Relaxed surfaces of AuPAs2 (I-42d)

Miller indices refer to the conventional cell with roughly a = 5.8 Å, c = 10.6 Å. A slab's termination, or an adsorbate's site, needn't be the most stable one. Unless it was free, the lattice is the bulk crystal's, which may come from another functional.

A (116) slab (28 As, 14 Au and 14 P atoms), relaxed in r2SCAN+rVV10 with the first 24 atoms held:
56
Lattice="8.0994 0 0 0 13.3099 0 0 0 24.5895" pbc="T T F"
P 0 2.22 10.418
Au 4.05 2.22 10.418
P 2.025 8.875 10.418
Au 6.075 8.875 10.418
As 4.127 4.694 10.8
As 5.997 11.349 10.8
As 8.022 4.553 10.863
As 2.102 11.208 10.863
Au 2.025 5.179 12.072
P 6.075 5.179 12.072
Au 0 11.834 12.072
P 4.05 11.834 12.072
As 3.972 0.857 12.517
As 0.077 0.998 12.454
As 6.152 7.512 12.517
As 1.947 7.653 12.454
P 2.025 1.482 13.726
Au 6.075 1.482 13.726
P 0 8.137 13.726
Au 4.05 8.137 13.726
As 5.997 3.956 14.108
As 4.127 10.611 14.108
As 2.102 3.815 14.171
As 8.022 10.47 14.171
As 5.635 5.748 7.192
As 4.489 12.403 7.192
P 1.346 3.29 7.341
P 0.679 9.945 7.341
As 2.102 5.463 7.529
As 8.022 12.118 7.529
Au 7.118 3.772 7.73
Au 3.006 10.427 7.73
Au 7.919 6.275 8.262
Au 2.206 12.93 8.262
P 4.047 5.965 8.798
P 6.077 12.62 8.798
As 6.188 1.726 9.114
As 1.968 1.909 9.096
As 3.936 8.381 9.114
As 0.057 8.563 9.096
Au 0.023 4.438 15.393
Au 2.002 11.093 15.393
P 4.117 4.39 15.46
P 6.007 11.045 15.46
As 5.819 0.098 15.81
As 1.662 0.276 15.751
As 4.305 6.753 15.81
As 0.363 6.931 15.751
Au 3.68 1.34 16.654
Au 6.445 7.995 16.654
P 7.739 0.792 16.948
P 2.385 7.447 16.948
As 7.335 3.018 17.321
As 2.789 9.673 17.321
As 4.834 3.34 17.456
As 5.29 9.995 17.456

A (116) slab (28 As, 14 Au and 14 P atoms), relaxed in r2SCAN+rVV10 with the first 20 atoms held:
56
Lattice="8.0994 0 0 0 13.3099 0 0 0 25.7985" pbc="T T F"
As 1.947 1.736 10.8
As 0.077 8.391 10.8
As 6.152 1.595 10.863
As 3.972 8.25 10.863
P 0 2.22 12.072
Au 4.05 2.22 12.072
P 2.025 8.875 12.072
Au 6.075 8.875 12.072
As 8.022 4.553 12.517
As 4.127 4.694 12.454
As 2.102 11.208 12.517
As 5.997 11.349 12.454
Au 2.025 5.179 13.726
P 6.075 5.179 13.726
Au 0 11.834 13.726
P 4.05 11.834 13.726
As 0.077 0.998 14.108
As 1.947 7.653 14.108
As 3.972 0.857 14.171
As 6.152 7.512 14.171
As 0.4 2.92 7.227
Au 8.041 0.586 7.758
As 3.917 1.885 7.805
As 6.391 8.788 7.766
P 7.193 6.605 8.018
As 2.102 10.761 8.06
Au 6.242 2.683 8.392
Au 4.135 9.487 8.662
As 4.117 12.93 8.674
P 2.074 3.018 8.849
P 0.029 9.81 8.939
As 5.809 5.121 9.047
As 2.188 5.337 9.152
As 7.615 12.054 9.311
Au 1.919 12.621 9.832
Au 7.943 5.786 10.292
P 4.025 5.92 10.471
P 5.722 12.656 10.527
P 1.968 1.522 15.457
P 0.005 8.163 15.459
Au 6.026 1.095 15.6
As 5.811 3.791 15.62
Au 3.985 7.876 15.555
As 4.166 10.455 15.686
As 8.021 10.499 15.831
As 1.876 3.878 15.864
Au 7.779 4.978 16.612
Au 2.141 11.529 16.573
P 3.91 4.308 17.021
P 6.051 10.689 17.078
Au 5.964 7.05 17.314
As 1.55 0.436 17.459
As 0.428 7.179 17.492
P 7.398 1.12 17.634
As 3.528 6.465 17.629
As 5.69 12.935 17.663

A (001) slab (24 As, 12 Au and 12 P atoms), relaxed in r2SCAN+rVV10 with the first 16 atoms held:
48
Lattice="8.0994 0 0 0 8.0994 0 0 0 29.1699" pbc="T T F"
P 2.025 2.025 12.546
Au 6.075 2.025 12.546
Au 2.025 6.075 12.546
P 6.075 6.075 12.546
As 3.972 1.947 13.905
As 0.077 2.102 13.905
As 8.022 5.997 13.905
As 4.127 6.152 13.905
Au 0 0 15.265
P 4.05 0 15.265
P 0 4.05 15.265
Au 4.05 4.05 15.265
As 5.997 0.077 16.624
As 6.152 3.972 16.624
As 1.947 4.127 16.624
As 2.102 8.022 16.624
P 5.969 2.529 7.214
P 2.13 5.571 7.214
Au 1.868 3.255 7.672
Au 6.231 4.844 7.672
As 7.918 1.866 8.385
As 0.181 6.233 8.385
As 4.073 2.162 8.472
As 4.026 5.937 8.472
Au 4.05 0 9.704
Au 0 4.05 9.727
P 0 0 9.846
P 4.05 4.05 9.942
As 1.978 0.076 11.162
As 2.068 3.996 11.208
As 6.032 4.103 11.208
As 6.121 8.023 11.162
Au 2.019 2.024 17.993
P 6.072 2.027 17.97
P 2.028 6.073 17.97
Au 6.08 6.076 17.993
As 4.162 2.04 19.346
As 7.982 2.011 19.348
As 0.117 6.088 19.348
As 3.938 6.059 19.346
P 0 0 20.586
P 4.05 4.05 20.587
Au 4.05 0 20.99
Au 0 4.05 20.997
As 1.897 0.783 21.951
As 2.153 3.265 21.955
As 5.946 4.835 21.955
As 6.202 7.316 21.951

A (102) slab (24 As, 12 Au and 12 P atoms), relaxed in r2SCAN+rVV10:
48
Lattice="5.7271 0 0 0 15.7929 0 0 0 24.2279" pbc="T T F"
As 4.2 2.485 6.779
As 4.236 9.531 7.196
As 4.173 13.978 7.25
P 5.712 4.082 7.31
P 0.142 7.876 7.312
As 4.465 6.04 7.356
Au 5.186 11.797 7.59
Au 5.247 0.426 7.76
Au 2.908 1.819 8.887
As 1.599 11.662 8.915
As 1.401 3.811 9.128
Au 2.776 5.874 9.237
P 2.932 9.682 9.161
P 2.959 13.675 9.154
As 1.446 15.561 9.232
As 1.4 7.892 9.288
Au 0.164 11.678 10.941
As 4.499 1.728 10.963
P 0.128 3.682 11.149
As 4.395 5.593 11.131
As 4.297 9.702 11.117
As 4.306 13.624 11.163
P 0.047 15.51 11.154
Au 0.014 7.66 11.405
Au 2.877 1.696 12.823
As 1.532 3.763 13.097
P 2.992 5.674 13.079
P 2.911 9.64 13.074
As 1.443 11.526 13.065
As 1.433 15.447 13.111
As 1.635 7.629 13.265
Au 3.027 13.471 13.287
As 4.263 1.465 14.939
Au 5.64 3.483 14.991
As 4.309 9.589 14.996
As 4.265 5.546 15.099
P 0.095 11.474 15.074
P 0.069 15.467 15.067
Au 0.044 7.538 15.341
As 4.462 13.488 15.313
Au 2.383 8.931 16.468
Au 2.322 13.352 16.638
P 3.006 1.481 16.916
As 1.601 3.317 16.872
P 2.848 5.274 16.918
As 1.31 11.172 16.978
As 1.372 15.619 17.032
As 1.336 6.871 17.449

A (114) slab (20 As, 10 Au and 10 P atoms), relaxed in r2SCAN+rVV10 with the first 16 atoms held:
40
Lattice="8.0994 0 0 4.0497 9.7547 0 0 0 24.4624" pbc="T T F"
P 4.05 6.059 10.539
Au 8.099 6.059 10.539
As 8.177 8.562 10.495
As 3.972 8.434 10.582
As 1.947 2.004 11.624
As 6.152 1.875 11.71
Au 6.075 9.256 11.667
P 10.124 9.256 11.667
Au 4.05 2.697 12.795
P 8.099 2.697 12.795
As 8.022 5.071 12.839
As 4.127 5.2 12.752
P 6.075 5.893 13.924
Au 10.124 5.893 13.924
As 10.047 8.396 13.881
As 6.152 8.267 13.967
As 9.685 9.114 6.861
As 6.098 8.877 7.274
P 5.387 6.693 7.453
Au 3.049 7.234 7.658
Au 7.878 0.052 7.998
As 8.167 2.472 8.13
As 3.831 2.149 8.239
P 8.069 9.564 8.406
As 10.216 5.353 9.317
As 5.98 5.458 9.34
Au 5.991 2.839 9.381
P 1.952 2.898 9.425
As 8.212 1.769 15
As 3.85 1.646 15.068
Au 4.09 8.996 15.108
P 8.131 9.015 15.134
Au 6.02 2.672 15.628
As 9.862 4.762 16.169
As 5.741 5.078 16.155
P 1.963 2.422 16.266
Au 7.721 6.335 16.871
P 3.658 5.712 17.133
As 11.381 7.978 17.251
As 8.915 8.403 17.311

A (112) slab (16 As, 8 Au and 8 P atoms), relaxed in r2SCAN+rVV10 with the first 16 atoms held:
32
Lattice="6.7789 0 0 0 8.0994 0 0 0 24.8369" pbc="T T F"
As 0.897 2.102 10.358
As 4.286 8.022 10.358
As 4.194 4.127 10.482
As 0.804 5.997 10.482
Au 1.94 0 11.232
Au 5.33 2.025 11.232
P 1.94 4.05 11.232
P 5.33 6.075 11.232
As 1.867 3.972 13.605
As 5.256 6.152 13.605
As 1.774 0.077 13.729
As 5.164 1.947 13.729
P 6.3 0 14.479
P 2.911 2.025 14.479
Au 6.3 4.05 14.479
Au 2.911 6.075 14.479
As 0.109 4.015 7.091
As 3.498 6.11 7.091
As 6.636 0.164 7.161
As 3.246 1.86 7.161
P 1.008 2.106 8.017
Au 4.565 3.91 7.988
Au 1.175 6.214 7.988
P 4.397 8.018 8.017
As 2.845 2.029 16.869
As 5.761 4.34 16.947
As 2.371 5.784 16.947
As 6.234 8.095 16.869
Au 0.411 2.373 17.091
Au 3.801 7.752 17.091
P 3.625 4.002 17.875
P 0.236 6.122 17.875

A (211) slab (20 As, 10 Au and 10 P atoms), relaxed in r2SCAN+rVV10 with the first 15 atoms held:
40
Lattice="6.7789 0 0 -0.4789 10.551 0 0 0 26.4211" pbc="T T F"
As 5.496 2.944 11.066
P 6.3 8.997 11.473
As 4.047 9.659 11.832
Au 5.33 5.221 12.096
As 2.984 5.998 12.503
Au 4.36 1.445 12.719
As 2.014 2.281 12.983
P 2.911 8.22 13.343
As 0.657 8.942 13.559
P 1.94 4.443 13.966
As 6.466 5.106 14.325
Au 0.97 0.667 14.589
As 5.403 1.445 14.996
Au 6.3 7.442 15.212
As 3.954 8.279 15.476
As 4.885 4.784 7.492
As 4.171 1.218 7.577
Au 0.322 3.888 7.888
P 5.133 6.957 8.401
Au 6.343 0.595 8.498
As 2.993 7.662 8.659
P 4.284 3.029 8.989
Au 3.306 10.032 9.395
As 2.113 3.767 9.493
As 1.306 0.021 10.079
Au 1.883 6.164 10.267
As 6.279 6.859 10.466
P 0.973 2.242 10.893
P 5.314 3.669 15.867
As 3.032 4.27 16.126
P 3.892 10.406 16.493
As 2.058 0.457 16.867
Au 3.215 6.496 17.166
As 0.841 7.372 17.294
Au 1.366 2.788 17.458
As 6.042 3.899 18.111
P 0.691 9.408 18.392
As 5.134 9.786 18.567
P 6.466 6.135 18.829
As 4.496 7.401 19.106

A (103) slab (32 As, 16 Au and 16 P atoms), relaxed in r2SCAN+rVV10 with the first 22 atoms held:
64
Lattice="5.7271 0 0 0 20.3326 0 0 0 26.4701" pbc="T T F"
Au 2.864 7.268 11.321
Au 0 17.434 11.321
As 1.322 9.204 11.704
As 4.186 19.371 11.704
Au 0 0.975 12.087
Au 2.864 11.141 12.087
As 4.295 3.004 12.411
As 1.432 13.17 12.411
P 0 4.848 12.852
P 2.864 15.014 12.852
As 4.405 6.784 13.235
As 1.541 16.951 13.235
P 0 8.721 13.618
P 2.864 18.887 13.618
As 1.432 0.399 14.059
As 4.295 10.565 14.059
Au 2.864 2.428 14.384
Au 0 12.594 14.384
As 1.322 4.365 14.766
As 4.186 14.531 14.766
Au 2.864 6.301 15.149
Au 0 16.468 15.149
As 1.996 5.841 7.38
P 2.966 7.945 7.645
As 1.404 9.675 7.899
As 4.704 0.04 8.288
As 3.521 4.05 8.357
As 1.964 18.295 8.36
Au 2.279 11.892 8.647
As 1.148 14.052 8.634
Au 5.542 2.445 8.668
Au 5.657 5.266 8.759
P 5.51 18.306 8.938
As 4.433 7.49 9.407
Au 2.32 16.099 9.514
P 2.936 20 9.725
P 5.707 9.476 9.762
As 4.314 11.465 10.034
As 1.562 1.584 10.216
P 5.708 13.45 10.497
P 2.882 3.542 10.584
As 1.349 5.295 10.94
As 4.253 15.335 10.956
As 1.39 8.4 15.514
As 4.213 18.44 15.53
P 0.018 20.193 15.886
P 2.845 10.286 15.973
As 4.425 1.818 16.254
As 1.451 12.27 16.436
P 0.072 3.735 16.745
P 2.844 14.26 16.708
Au 5.184 7.636 16.956
As 1.569 16.245 17.064
P 2.647 5.429 17.533
Au 2.793 18.469 17.711
Au 2.678 0.958 17.802
As 4.011 9.684 17.836
Au 5.143 11.844 17.823
As 4.827 5.44 18.11
As 0.658 19.686 18.113
As 1.84 3.362 18.182
As 4.267 14.061 18.571
P 0.102 15.79 18.825
As 4.859 17.894 19.09

A (101) slab (24 As, 12 Au and 12 P atoms), relaxed in r2SCAN+rVV10 with the first 22 atoms held:
48
Lattice="6.7789 0 0 -1.9404 10.3821 0 0 0 29.4214" pbc="T T F"
As -0.073 1.614 11.447
As 2.346 6.805 11.447
Au 4.36 1.127 12.177
Au 0 6.319 12.177
As 3.316 3.314 12.811
As -1.044 8.505 12.811
Au 0.97 2.707 13.444
Au 3.389 7.898 13.444
As -0.166 4.816 14.174
As 2.253 10.007 14.174
P 4.36 4.287 14.711
P 0 9.478 14.711
As 0.804 1.084 15.344
As 3.224 6.275 15.344
P 5.33 0.675 15.977
P 0.97 5.866 15.977
As 4.286 2.741 16.514
As -0.073 7.932 16.514
Au 1.94 2.255 17.244
Au 4.36 7.446 17.244
As 0.897 4.442 17.878
As 3.316 9.633 17.878
As 5.8 2.795 7.573
As 2.046 6.259 7.889
Au 6.312 0.467 8.029
Au -0.164 7.031 8.611
Au 3.759 1.873 8.755
As 2.183 3.894 9.075
As 4.854 8.732 9.079
P 2.543 7.951 9.452
P -0.104 3.234 9.649
As 5.61 5.254 10.234
As 1.312 10.305 10.201
P 3.405 4.789 10.936
P -0.892 9.947 10.9
Au 0.954 9.104 18.504
Au 5.306 3.815 18.619
As 1.768 0.819 19.224
As 4.119 5.965 19.243
P 6.291 0.319 19.777
P 1.894 5.335 19.805
As 0.471 7.269 20.225
As 5.115 2.257 20.58
P 2.826 1.785 21.069
P 5.123 6.928 21.16
Au 2.245 8.428 21.372
As 1.771 3.768 21.507
As 4.524 9.184 21.625

A (111) slab (24 As, 12 Au and 12 P atoms), relaxed in r2SCAN+rVV10 with the first 19 atoms held:
48
Lattice="8.0994 0 0 -4.0497 11.6024 0 0 0 25.2031" pbc="T T F"
P 0 5.094 10.503
Au 4.05 5.094 10.503
As 4.127 0.594 10.905
As -0.077 0.54 11.05
Au 2.025 1.84 11.452
P 6.075 1.84 11.452
As -2.102 8.942 11.854
As 2.102 8.888 11.999
Au 0 10.189 12.401
P 4.05 10.189 12.401
As 0.077 5.688 12.802
As 3.972 5.634 12.948
Au -2.025 6.935 13.349
P 2.025 6.935 13.349
As 5.997 2.434 13.751
As 2.102 2.38 13.896
Au 0 3.681 14.298
P 4.05 3.681 14.298
As 4.127 10.783 14.7
As -0.008 1.437 7.209
As 3.587 1.661 7.226
As 1.534 10.258 7.636
P 1.648 2.865 7.794
Au 5.887 2.333 7.94
As -2.078 10.102 8.196
P -0.182 11.44 8.676
Au 3.631 11 8.757
As 4.097 7.108 9.031
As -0.095 7.019 9.074
Au 2.013 8.6 9.468
P -2.076 8.247 9.614
As 1.928 3.81 9.939
As 6.115 3.763 10.025
As -0.138 10.451 14.921
Au 5.915 0.315 15.106
P 2.025 0.397 15.258
As 2.035 7.588 15.675
Au 4.376 8.553 15.703
As -1.714 7.19 15.847
P 0.068 8.641 16.436
As 4.219 4.276 16.611
As -0.14 4.087 16.748
Au 1.977 5.304 16.681
P 6.145 5.4 17.387
Au 3.861 1.959 17.471
As 1.674 0.729 17.558
As 6.081 0.803 17.592
P -0.209 2.098 17.98

A (110) slab (12 As, 6 Au and 6 P atoms), relaxed in r2SCAN+rVV10:
24
Lattice="6.7789 0 0 -1.9404 6.4953 0 0 0 24.499" pbc="T T F"
As -0.888 5.517 7.048
As 3.617 2.716 7.144
P -0.857 3.229 7.176
Au 3.093 0.319 7.533
As 0.159 2.455 9.141
P 2.435 3.221 9.141
Au -1.904 6.414 9.111
As 2.509 5.618 9.247
As 3.47 2.335 11.114
P 1.417 6.453 11.205
Au -0.922 3.181 11.263
As -0.85 5.68 11.262
Au 2.468 3.181 13.236
As 2.539 5.68 13.237
P 4.806 6.453 13.294
As 0.081 2.335 13.385
As -0.88 5.618 15.252
As 3.548 2.455 15.358
P -0.955 3.221 15.358
Au 1.485 6.414 15.388
Au 6.482 0.319 16.966
P 2.532 3.229 17.323
As 0.228 2.716 17.355
As 2.502 5.517 17.451

A (213) slab (20 As, 10 Au and 10 P atoms), relaxed in r2SCAN+rVV10 with the first 16 atoms held:
40
Lattice="6.7789 0 0 2.4193 12.5756 0 0 0 24.4568" pbc="T T F"
As 3.224 9.061 10.327
P 4.36 6.986 10.549
As 6.705 11.049 10.73
P 7.749 8.942 11.072
As 0.897 0.579 11.293
Au 4.36 10.898 11.595
As 4.194 2.503 11.936
Au 5.33 0.279 12.118
As 7.583 4.31 12.419
P 1.94 2.235 12.641
As 4.286 6.298 12.822
P 5.33 4.191 13.163
As 7.676 8.404 13.385
Au 1.94 6.147 13.686
As 4.194 10.328 14.028
Au 5.33 8.103 14.209
As 5.87 10.778 6.793
As 9.108 12.266 7.716
Au 6.166 8.733 8.113
Au 3.847 10.33 8.225
As 3.313 1.431 8.251
P 6.868 11.95 8.519
As 6.802 3.266 8.589
As 3.501 5.55 8.986
P 1.052 1.253 9.067
Au 4.497 3.29 9.536
As 6.669 7.147 9.885
Au 1.322 4.885 10.01
As 7.457 12.054 14.517
P 1.938 10.023 14.794
As 1.951 1.463 14.923
Au 6.272 1.454 15.291
P 5.251 11.91 15.418
As 5.263 3.717 15.523
Au 2.803 3.636 15.826
As 1.507 5.675 16.11
As 4.942 7.522 16.633
P 6.046 5.453 16.871
As 8.474 9.348 16.957
P 2.708 7.327 17.251

A (101) slab (24 As, 12 Au and 12 P atoms), relaxed in r2SCAN+rVV10 with the first 24 atoms held:
48
Lattice="6.7789 0 0 -1.9404 10.3821 0 0 0 30.0548" pbc="T T F"
Au 4.36 1.127 11.544
Au 0 6.319 11.544
As 3.316 3.314 12.177
As -1.044 8.505 12.177
Au 0.97 2.707 12.811
Au 3.389 7.898 12.811
As -0.166 4.816 13.541
As 2.253 10.007 13.541
P 4.36 4.287 14.077
P 0 9.478 14.077
As 0.804 1.084 14.711
As 3.224 6.275 14.711
P 5.33 0.675 15.344
P 0.97 5.866 15.344
As 4.286 2.741 15.881
As -0.073 7.932 15.881
Au 1.94 2.255 16.611
Au 4.36 7.446 16.611
As 0.897 4.442 17.244
As 3.316 9.633 17.244
Au 5.33 3.835 17.878
Au 0.97 9.026 17.878
As 1.774 0.753 18.608
As 4.194 5.944 18.608
As 1.712 6.596 7.481
Au -0.569 7.217 8.192
As 2.1 4.17 8.381
As 4.615 9.051 8.463
P -0.019 3.185 8.9
P 2.47 8.126 9.15
As 1.33 10.244 9.505
As 5.661 5.158 9.603
P 3.433 4.78 10.289
P -0.9 9.971 10.275
As -0.018 1.703 10.776
As 2.379 6.724 10.986
P 1.923 5.364 19.129
P 6.324 0.23 19.191
As 0.758 7.337 19.7
As 4.995 2.154 19.781
P 2.784 1.624 20.526
P 5.33 6.989 20.473
As 1.681 3.706 20.877
Au 2.492 8.193 21.129
As 4.692 9.194 21.095
Au 5.943 3.86 21.35
Au 3.388 4.988 22.026
As 5.533 6.034 22.545
